Relaxed surfaces of GaVO4 (Cmcm)

Miller indices refer to the conventional cell with roughly a = 5.6 Å, b = 8.2 Å, c = 6.0 Å. A slab's termination, or an adsorbate's site, needn't be the most stable one. Unless it was free, the lattice is the bulk crystal's, which may come from another functional.

A (010) slab with H added as an adsorbate (Ga4HO16V4, net moment 1 μB), relaxed in r2SCAN+U with the first 8 atoms held:
25
Lattice="5.577 0 0 0 6.0173 0 0 0 22.7564" pbc="T T F"
O 1.45 4.399 6.108
O 4.124 4.385 6.108
Ga 5.575 4.378 7.133
V 2.787 4.393 7.173
O 0.002 2.789 8.095
O 5.572 5.955 8.118
O 2.786 3.067 8.227
O 2.788 5.72 8.227
V 5.57 1.373 8.983
O 4.105 1.357 9.936
O 1.434 1.385 10.018
Ga 2.783 2.907 10.137
Ga 2.753 5.835 10.096
O 1.413 4.362 10.353
O 4.107 4.394 10.428
V 5.574 4.58 11.489
O 2.569 5.886 12.028
O 3.052 2.44 12.054
O 5.148 0.189 12.396
O 0.276 3.319 12.645
V 3.219 1.075 12.981
Ga 0.422 1.605 13.266
O 1.958 1.26 14.167
O 4.536 1.471 14.444
H 4.259 2.207 14.997
